Relaxed structures: P-62m SrAs(10-10) on I41/a SrZnF4(101)

2 cells of SrAs(10-10) on 3 of SrZnF4(101), with [1-213] along [1-3-1]; the film is strained by +2.2% and −1.5% in the plane and −0.1% along its normal. The learned potential PET-MAD placed the film on the substrate, for up to three pairs of terminations. DFT then relaxed up to 6 Å on each side of the interface, with the rest of the substrate held and the rest of the film rigid, and the same atoms of each slab alone.

The interface (48 As, 96 F, 72 Sr and 24 Zn atoms), relaxed in r2SCAN+rVV10:
240
Lattice="8.14 6.3808 0 -8.14 6.3808 0 0 0 60.48" pbc="T T F"
F -3.741 7.096 6.776
F 1.685 7.096 6.776
F 7.112 7.096 6.776
F -4.15 3.637 7.538
F 1.277 3.637 7.538
F -1.437 10.018 7.538
Zn -0.06 2.124 7.552
Zn -2.773 8.505 7.552
Zn 2.653 8.505 7.552
F -1.223 3.663 7.778
F 4.203 3.663 7.778
F 1.49 10.044 7.778
Sr -5.249 5.718 8.15
Sr 0.178 5.718 8.15
Sr 5.604 5.718 8.15
F 1.435 1.212 8.413
F -1.279 7.593 8.413
F 4.148 7.593 8.413
F -1.191 1.173 9.42
F -3.905 7.554 9.42
F 1.522 7.554 9.42
Sr -2.759 3.136 9.506
Sr 2.667 3.136 9.506
Sr -0.046 9.517 9.506
F -1.695 5.376 9.942
F 3.732 5.376 9.942
F 1.019 11.756 9.942
F -4.437 4.763 10.293
F 0.99 4.763 10.293
F -1.723 11.144 10.293
Zn 0.089 0.459 10.713
Zn -2.624 6.84 10.713
Zn 2.802 6.84 10.713
F 1.324 1.881 11.136
F -1.389 8.261 11.136
F 4.038 8.261 11.136
F -1.376 3.1 11.556
F -4.09 9.481 11.556
F 1.337 9.481 11.556
Zn -5.427 4.379 11.916
Zn 0 4.379 11.916
Zn 5.427 4.379 11.916
F -3.623 6.666 12.351
F 1.803 6.666 12.351
F 7.23 6.666 12.351
F -6.336 5.867 12.726
F -0.91 5.867 12.726
F 4.517 5.867 12.726
Sr -5.427 8.146 13.144
Sr 0 8.146 13.144
Sr 5.427 8.146 13.144
F -4.061 3.859 13.166
F 1.366 3.859 13.166
F -1.348 10.239 13.166
F -1.366 3.44 14.35
F 4.061 3.44 14.35
Sr -2.713 5.533 14.372
Sr 2.713 5.533 14.372
F 1.348 9.821 14.35
Sr 0 11.914 14.372
F 0.91 1.431 14.79
F -1.803 7.812 14.79
F 3.623 7.812 14.79
F -4.517 7.013 15.165
F 0.91 7.013 15.165
F 6.336 7.013 15.165
Zn 0 2.919 15.6
Zn -2.713 9.3 15.6
Zn 2.713 9.3 15.6
F -4.061 4.214 15.997
F 1.366 4.214 15.997
F -1.348 10.595 15.997
F -6.792 5.392 16.431
F -1.366 5.393 16.431
F 4.061 5.392 16.431
Zn -5.427 6.687 16.828
Zn 0 6.687 16.828
Zn 5.427 6.687 16.828
F -0.91 2.593 17.262
F -3.623 8.974 17.262
F 1.803 8.974 17.262
F 1.803 1.794 17.637
F -0.91 8.175 17.637
F 4.517 8.175 17.637
Sr -2.713 4.073 18.056
Sr 2.713 4.073 18.056
F -4.061 6.166 18.078
F 1.366 6.166 18.078
F 6.792 6.166 18.078
Sr 0 10.454 18.056
Sr 0 1.46 19.283
F -6.792 5.747 19.262
F -1.366 5.747 19.262
F 4.061 5.747 19.262
Sr -2.713 7.84 19.283
Sr 2.713 7.84 19.283
F -4.517 3.739 19.702
F 0.91 3.739 19.702
F -1.803 10.12 19.702
F -1.804 2.94 20.077
F 3.623 2.94 20.077
F 0.91 9.321 20.077
Zn -5.396 5.249 20.485
Zn 0.02 5.239 20.476
Zn 5.437 5.259 20.495
F 6.888 6.436 20.914
F 1.426 6.464 20.916
F -4.067 6.577 20.931
F 4.216 7.566 21.215
F 1.331 1.36 21.36
F -1.372 7.679 21.365
Zn 0.058 8.877 21.733
Zn 2.793 2.513 21.763
Zn -2.705 2.567 21.753
F -0.887 4.904 22.123
F -6.204 5.081 22.209
F 4.708 4.888 22.261
F -3.606 4.125 22.42
F 2.026 4.089 22.555
F 1.719 8.523 22.597
F -0.673 10.398 22.659
F -1.25 2.077 22.905
Sr 2.865 6.414 22.945
Sr -2.712 6.308 23.042
Sr -8.1 6.389 23.018
F -3.946 8.435 23.001
F 4.386 8.144 23.897
Sr 0.088 3.726 24.028
F -1.184 7.926 24.106
Sr -2.507 9.957 24.145
Sr 2.79 10.101 24.079
F 1.414 1.7 24.218
F 1.045 5.873 24.408
F 6.176 5.913 24.692
F -1.797 4.982 24.866
F 1.099 11.615 24.909
F -4.226 6.246 25.255
F 1.582 8.383 25.266
Zn 5.604 7.804 25.41
Zn 0.023 7.164 25.455
F 3.884 3.377 25.859
F 4.032 6.83 26.258
Sr -5.72 7.793 26.344
F 3.646 9.873 26.266
Zn 0.088 11.285 26.506
As -0.931 2.496 26.802
Sr -2.949 5.048 27.032
Sr 4.839 4.948 27.466
Sr 2.478 8.25 27.535
As -0.44 6.979 27.707
As -0.769 9.479 27.679
As -0.325 0.389 27.869
As -4.577 6.213 29.638
Sr -2.126 1.763 29.862
As -4.531 3.713 29.884
As 3.409 3.712 29.872
Sr 0.652 5.019 29.918
As 3.504 6.238 29.925
Sr -2.243 8.161 29.959
Sr 0.748 11.331 29.993
Sr 2.268 1.781 32.05
Sr 2.268 8.162 32.05
As -0.539 0.488 32.23
As -0.572 3.07 32.227
As -0.539 6.869 32.23
As -0.572 9.45 32.227
Sr -3.175 4.97 32.393
Sr 4.965 4.97 32.393
Sr 0.895 4.969 34.447
Sr 0.895 11.35 34.447
As 3.498 3.07 34.61
As -4.607 6.869 34.606
As 3.532 6.869 34.606
As 3.498 9.451 34.61
Sr -1.802 1.783 34.786
Sr -1.802 8.164 34.786
Sr 1.973 1.775 36.995
As -0.535 3.721 36.993
Sr -3.465 4.967 36.996
Sr 4.675 4.967 36.996
As -0.554 6.224 36.994
As 7.586 6.224 36.994
Sr 1.973 8.156 36.995
As -0.535 10.101 36.993
Sr -1.802 1.781 39.201
Sr -1.802 8.162 39.201
As 3.498 3.07 39.379
As -4.609 6.869 39.382
As 3.531 6.869 39.382
As 3.498 9.45 39.379
Sr 0.895 4.97 39.545
Sr 0.895 11.351 39.545
Sr -3.175 4.969 41.598
Sr 4.965 4.969 41.598
As -0.537 0.489 41.757
As -0.572 3.07 41.761
As -0.538 6.869 41.757
As -0.572 9.451 41.761
Sr 2.268 1.783 41.938
Sr 2.268 8.164 41.938
Sr -2.097 1.775 44.146
As -4.605 3.721 44.145
As 3.535 3.721 44.145
Sr 0.605 4.967 44.147
As -4.624 6.224 44.145
As 3.516 6.224 44.145
Sr -2.097 8.156 44.146
Sr 0.605 11.348 44.147
Sr 2.268 1.781 46.353
Sr 2.268 8.162 46.353
As -0.539 0.488 46.533
As -0.572 3.07 46.53
As -0.539 6.869 46.533
As -0.572 9.45 46.53
Sr -3.175 4.97 46.696
Sr 4.965 4.97 46.696
Sr 0.895 4.969 48.749
Sr 0.895 11.35 48.749
As 3.498 3.07 48.913
As -4.607 6.869 48.909
As 3.532 6.869 48.909
As 3.498 9.451 48.913
Sr -1.802 1.783 49.089
Sr -1.802 8.164 49.089
Sr 1.945 1.773 51.23
Sr 1.945 8.153 51.23
Sr -3.495 4.966 51.303
Sr 4.645 4.966 51.303
As -0.566 3.707 51.379
As -0.565 6.229 51.38
As 7.575 6.229 51.38
As -0.566 10.088 51.379
Sr -1.997 1.777 53.402
Sr -1.997 8.158 53.402
As 3.472 3.03 53.601
As -4.667 6.894 53.597
As 3.473 6.894 53.597
As 3.472 9.411 53.601
Sr 1.22 4.964 53.671
Sr 1.22 11.345 53.671

The strained slab of P-62m SrAs(10-10) alone (48 As and 48 Sr atoms), relaxed in r2SCAN+rVV10:
96
Lattice="8.14 6.3808 0 -8.14 6.3808 0 0 0 40.32" pbc="T T F"
As -0.613 0.491 7.089
As -0.613 3.004 7.09
Sr -2.87 4.938 7.063
Sr 5.27 4.938 7.063
As -0.613 6.872 7.089
As -0.613 9.385 7.09
Sr 2.046 1.749 7.359
Sr 2.046 8.13 7.359
As -4.648 3.69 9.36
As 3.492 3.69 9.36
Sr 0.545 4.94 9.411
As -4.646 6.19 9.36
As 3.494 6.19 9.36
Sr 0.545 11.321 9.411
Sr -2.12 1.747 9.478
Sr -2.12 8.128 9.478
Sr -5.889 8.135 11.642
Sr 2.251 8.135 11.642
As -0.555 0.461 11.822
As -0.589 3.043 11.819
As -0.555 6.842 11.822
As -0.589 9.424 11.819
Sr -3.192 4.943 11.985
Sr 4.948 4.943 11.985
Sr 0.879 4.942 14.039
Sr 0.879 11.323 14.039
As 3.481 3.043 14.202
As -4.624 6.843 14.198
As 3.516 6.843 14.198
As 3.481 9.424 14.202
Sr -1.819 1.756 14.378
Sr -1.819 8.137 14.378
Sr 1.956 1.749 16.587
As -0.551 3.694 16.585
Sr -3.482 4.94 16.588
Sr 4.658 4.94 16.588
As -0.571 6.197 16.586
As 7.569 6.197 16.586
Sr 1.956 8.129 16.587
As -0.551 10.075 16.585
Sr -1.819 1.754 18.793
Sr -1.819 8.135 18.793
As 3.481 3.043 18.971
As -4.625 6.842 18.974
As 3.515 6.842 18.974
As 3.481 9.424 18.971
Sr 0.878 4.943 19.137
Sr 0.878 11.324 19.137
Sr -3.191 4.942 21.19
Sr 4.949 4.942 21.19
As -0.554 0.462 21.349
As -0.554 6.843 21.349
As -0.589 3.043 21.353
As -0.589 9.424 21.353
Sr -5.889 8.137 21.53
Sr 2.251 8.137 21.53
Sr -2.114 1.749 23.738
As -4.621 3.694 23.737
As 3.519 3.694 23.737
Sr 0.588 4.94 23.739
As -4.641 6.197 23.737
As 3.499 6.197 23.737
Sr -2.114 8.129 23.738
Sr 0.588 11.321 23.739
Sr -5.889 8.135 25.945
Sr 2.251 8.135 25.945
As -0.555 0.461 26.125
As -0.589 3.043 26.122
As -0.555 6.842 26.125
As -0.589 9.424 26.122
Sr -3.192 4.943 26.288
Sr 4.948 4.943 26.288
Sr 0.879 4.942 28.341
Sr 0.879 11.323 28.341
As 3.481 3.043 28.505
As -4.624 6.843 28.501
As 3.516 6.843 28.501
As 3.481 9.424 28.505
Sr -1.819 1.756 28.681
Sr -1.819 8.137 28.681
Sr 1.928 1.746 30.822
Sr 1.928 8.127 30.822
Sr -3.512 4.94 30.895
Sr 4.628 4.94 30.895
As -0.582 3.68 30.971
As -0.582 6.202 30.972
As 7.558 6.202 30.972
As -0.582 10.061 30.971
Sr -2.014 1.751 32.994
Sr -2.014 8.131 32.994
As 3.456 3.004 33.193
As -4.683 6.867 33.189
As 3.457 6.867 33.189
As 3.456 9.384 33.193
Sr 1.203 4.938 33.263
Sr 1.203 11.318 33.263
